Relaxed crystal structures

RbSi2O3(AsO4) (P42/m), relaxed in r2SCAN+rVV10:
{"group": "P4_2/m", "cell": {"a": 9.935, "c": 7.448}, "sites": [["Rb", "2f", 0.5, 0.5, 0.25], ["Rb", "2c", 0, 0.5, 0], ["As", "4j", 0.3611, 0.2472, 0], ["Si", "8k", 0.1905, 0.1024, 0.2934], ["O", "4j", 0.8556, 0.2151, 0], ["O", "8k", 0.325, 0.1385, 0.1816], ["O", "8k", 0.0595, 0.1731, 0.2099], ["O", "4j", 0.5228, 0.2747, 0], ["O", "4j", 0.2595, 0.377, 0]]}

Rb2Si10O21 (P-1), relaxed in r2SCAN+rVV10:
{"group": "P-1", "cell": {"a": 25.233, "b": 5.237, "c": 7.356, "alpha": 96, "beta": 83.66, "gamma": 89.55}, "sites": [["Rb", "2i", 0.4601, 0.7565, -0.0082], ["Rb", "2i", 0.4558, 0.7611, 0.4902], ["Si", "2i", 0.0209, 0.2844, 0.2259], ["Si", "2i", 0.1407, 0.2629, 0.2412], ["Si", "2i", 0.2013, 0.7616, 0.2468], ["Si", "2i", 0.3215, 0.8027, 0.2562], ["Si", "2i", 0.3827, 0.2955, 0.2521], ["Si", "2i", 0.961, 0.7856, 0.2177], ["Si", "2i", 0.8419, 0.807, 0.2025], ["Si", "2i", 0.783, 0.3091, 0.1964], ["Si", "2i", 0.664, 0.2551, 0.1893], ["Si", "2i", 0.6035, 0.757, 0.1826], ["O", "2i", 0.03, 0.2496, 0.0041], ["O", "2i", 0.1493, 0.2281, 0.0193], ["O", "2i", 0.2091, 0.7268, 0.025], ["O", "2i", 0.3301, 0.7767, 0.0326], ["O", "2i", 0.375, 0.277, 0.0339], ["O", "2i", 0.0775, 0.2705, 0.3071], ["O", "2i", 0.259, 0.768, 0.3221], ["O", "2i", 0.4428, 0.2605, 0.2865], ["O", "2i", 0.898, 0.7733, 0.2833], ["O", "2i", 0.7208, 0.2827, 0.2665], ["O", "2i", 0.5409, 0.7852, 0.22], ["O", "2i", 0.9923, 0.5589, 0.296], ["O", "2i", 0.9833, 1.0585, 0.2949], ["O", "2i", 0.1687, 1.0256, 0.3186], ["O", "2i", 0.1675, 0.5249, 0.3184], ["O", "2i", 0.3577, 0.5853, 0.3292], ["O", "2i", 0.342, 1.0801, 0.3334], ["O", "2i", 0.8172, 1.0898, 0.2728], ["O", "2i", 0.8019, 0.5898, 0.2719], ["O", "2i", 0.6258, 0.5022, 0.2651], ["O", "2i", 0.6339, 1.0111, 0.2674]]}

KLiSi10O21 (P2/c), relaxed in r2SCAN+rVV10:
{"group": "P2/c", "cell": {"a": 7.034, "b": 24.309, "c": 5.183, "beta": 103.73}, "sites": [["K", "2e", 0, 0.4646, 0.75], ["Li", "2f", 0.5, 0.4947, 0.75], ["Si", "4g", 0.2355, 0.0315, 0.3236], ["Si", "4g", 0.2355, 0.1543, 0.3242], ["Si", "4g", 0.2355, 0.2171, 0.8247], ["Si", "4g", 0.2363, 0.3395, 0.8235], ["Si", "4g", 0.2417, 0.4057, 0.3309], ["O", "2e", 0, 0.0327, 0.25], ["O", "2e", 0, 0.1532, 0.25], ["O", "2e", 0, 0.2186, 0.75], ["O", "2e", 0, 0.3397, 0.75], ["O", "2e", 0, 0.4097, 0.25], ["O", "4g", 0.3167, 0.0929, 0.4018], ["O", "4g", 0.3168, 0.2784, 0.9075], ["O", "4g", 0.3211, 0.4648, 0.424], ["O", "4g", 0.3094, 0.0101, 0.0694], ["O", "4g", 0.3094, 0.1754, 0.0695], ["O", "4g", 0.3093, 0.1959, 0.57], ["O", "4g", 0.3035, 0.3586, 0.5607], ["O", "4g", 0.303, 0.3836, 0.0621]]}

KNaSi10O21 (P2/c), relaxed in r2SCAN+rVV10:
{"group": "P2/c", "cell": {"a": 7.126, "b": 24.503, "c": 5.232, "beta": 102.05}, "sites": [["K", "2e", 0, 0.4624, 0.75], ["Na", "2f", 0.5, 0.4805, 0.75], ["Si", "4g", 0.2312, 0.0308, 0.3175], ["Si", "4g", 0.2312, 0.1535, 0.318], ["Si", "4g", 0.2311, 0.2148, 0.8184], ["Si", "4g", 0.2327, 0.3374, 0.8152], ["Si", "4g", 0.2317, 0.4002, 0.3181], ["O", "2e", 0, 0.0311, 0.25], ["O", "2e", 0, 0.1532, 0.25], ["O", "2e", 0, 0.2151, 0.75], ["O", "2e", 0, 0.3389, 0.75], ["O", "2e", 0, 0.3922, 0.25], ["O", "4g", 0.3085, 0.0921, 0.3838], ["O", "4g", 0.3074, 0.2762, 0.8884], ["O", "4g", 0.282, 0.4618, 0.3862], ["O", "4g", 0.306, 0.0082, 0.0666], ["O", "4g", 0.3062, 0.1758, 0.0668], ["O", "4g", 0.306, 0.1925, 0.567], ["O", "4g", 0.309, 0.3584, 0.5625], ["O", "4g", 0.3043, 0.3792, 0.0561]]}

NaLiSi10O21 (P-1), relaxed in r2SCAN+rVV10:
{"group": "P-1", "cell": {"a": 7.092, "b": 24.271, "c": 5.16, "alpha": 89.67, "beta": 103.74, "gamma": 90.1}, "sites": [["Na", "2i", 0.87, 0.4717, 0.7257], ["Li", "2i", 0.4844, 0.4948, 0.7544], ["Si", "2i", 0.2347, 0.031, 0.3233], ["Si", "2i", 0.2386, 0.1539, 0.3186], ["Si", "2i", 0.2417, 0.2169, 0.8185], ["Si", "2i", 0.2485, 0.3393, 0.8274], ["Si", "2i", 0.2548, 0.4056, 0.3298], ["Si", "2i", 0.7673, 0.0323, 0.1758], ["Si", "2i", 0.7712, 0.1553, 0.1697], ["Si", "2i", 0.774, 0.2188, 0.6685], ["Si", "2i", 0.7821, 0.3406, 0.6864], ["Si", "2i", 0.7777, 0.4073, 0.1747], ["O", "2i", 0.001, 0.0328, 0.2498], ["O", "2i", 0.0048, 0.1535, 0.2446], ["O", "2i", 0.0077, 0.2193, 0.7431], ["O", "2i", 0.0148, 0.3387, 0.762], ["O", "2i", 0.0161, 0.4137, 0.2427], ["O", "2i", 0.317, 0.0923, 0.4016], ["O", "2i", 0.327, 0.2775, 0.9061], ["O", "2i", 0.3469, 0.4633, 0.4245], ["O", "2i", 0.3078, 0.0095, 0.0686], ["O", "2i", 0.3126, 0.1739, 0.061], ["O", "2i", 0.3138, 0.1961, 0.5616], ["O", "2i", 0.3108, 0.3581, 0.56], ["O", "2i", 0.3215, 0.382, 0.0687], ["O", "2i", 0.6887, 0.0939, 0.0954], ["O", "2i", 0.6959, 0.2808, 0.5892], ["O", "2i", 0.6907, 0.4655, 0.0686], ["O", "2i", 0.6925, 0.0111, 0.431], ["O", "2i", 0.6975, 0.1776, 0.4224], ["O", "2i", 0.6988, 0.1971, 0.9223], ["O", "2i", 0.7149, 0.3589, 0.9516], ["O", "2i", 0.7238, 0.3881, 0.4556]]}

RbLiSi10O21 (P2/c), relaxed in r2SCAN+rVV10:
{"group": "P2/c", "cell": {"a": 7.031, "b": 24.514, "c": 5.199, "beta": 104}, "sites": [["Rb", "2e", 0, 0.4624, 0.75], ["Li", "2f", 0.5, 0.4955, 0.75], ["Si", "4g", 0.2358, 0.0312, 0.3241], ["Si", "4g", 0.2358, 0.153, 0.3246], ["Si", "4g", 0.2359, 0.2153, 0.825], ["Si", "4g", 0.2366, 0.3367, 0.8253], ["Si", "4g", 0.2428, 0.403, 0.3323], ["O", "2e", 0, 0.0324, 0.25], ["O", "2e", 0, 0.1518, 0.25], ["O", "2e", 0, 0.2169, 0.75], ["O", "2e", 0, 0.3361, 0.75], ["O", "2e", 0, 0.4069, 0.25], ["O", "4g", 0.3176, 0.0921, 0.4007], ["O", "4g", 0.3185, 0.2761, 0.9054], ["O", "4g", 0.3256, 0.4617, 0.4205], ["O", "4g", 0.3096, 0.0097, 0.0712], ["O", "4g", 0.3094, 0.1743, 0.0712], ["O", "4g", 0.3094, 0.1939, 0.5716], ["O", "4g", 0.3034, 0.3571, 0.5657], ["O", "4g", 0.3032, 0.3797, 0.0667]]}

KLiSi10O21 (P2/c), relaxed in r2SCAN:
{"group": "P2/c", "cell": {"a": 7.139, "b": 24.424, "c": 5.211, "beta": 103.75}, "sites": [["K", "2e", 0, 0.4648, 0.75], ["Li", "2f", 0.5, 0.495, 0.75], ["Si", "4g", 0.2321, 0.0314, 0.3237], ["Si", "4g", 0.2321, 0.1544, 0.3244], ["Si", "4g", 0.2322, 0.2171, 0.825], ["Si", "4g", 0.2327, 0.3396, 0.8233], ["Si", "4g", 0.2388, 0.406, 0.3307], ["O", "2e", 0, 0.0324, 0.25], ["O", "2e", 0, 0.1535, 0.25], ["O", "2e", 0, 0.2184, 0.75], ["O", "2e", 0, 0.3397, 0.75], ["O", "2e", 0, 0.411, 0.25], ["O", "4g", 0.3113, 0.0929, 0.3923], ["O", "4g", 0.3119, 0.2785, 0.899], ["O", "4g", 0.3208, 0.4648, 0.4191], ["O", "4g", 0.3058, 0.0083, 0.0747], ["O", "4g", 0.3057, 0.1772, 0.0748], ["O", "4g", 0.3056, 0.1942, 0.5753], ["O", "4g", 0.2986, 0.3601, 0.5641], ["O", "4g", 0.2984, 0.3823, 0.0658]]}

KCuSi10O21 (P2/c), relaxed in r2SCAN+rVV10:
{"group": "P2/c", "cell": {"a": 7.095, "b": 24.564, "c": 5.214, "beta": 103.01}, "sites": [["K", "2e", 0, 0.4611, 0.75], ["Cu", "2b", 0.5, 0.5, 0], ["Si", "4g", 0.233, 0.0308, 0.3213], ["Si", "4g", 0.233, 0.1528, 0.3219], ["Si", "4g", 0.2328, 0.2143, 0.8224], ["Si", "4g", 0.2348, 0.3363, 0.8226], ["Si", "4g", 0.2334, 0.3982, 0.3262], ["O", "2e", 0, 0.0315, 0.25], ["O", "2e", 0, 0.1523, 0.25], ["O", "2e", 0, 0.2148, 0.75], ["O", "2e", 0, 0.3381, 0.75], ["O", "2e", 0, 0.3912, 0.25], ["O", "4g", 0.3117, 0.0918, 0.3937], ["O", "4g", 0.3098, 0.2753, 0.8995], ["O", "4g", 0.2731, 0.4606, 0.3985], ["O", "4g", 0.3074, 0.009, 0.0693], ["O", "4g", 0.3077, 0.1743, 0.0694], ["O", "4g", 0.3075, 0.1928, 0.5697], ["O", "4g", 0.3112, 0.3563, 0.569], ["O", "4g", 0.3069, 0.3781, 0.0656]]}
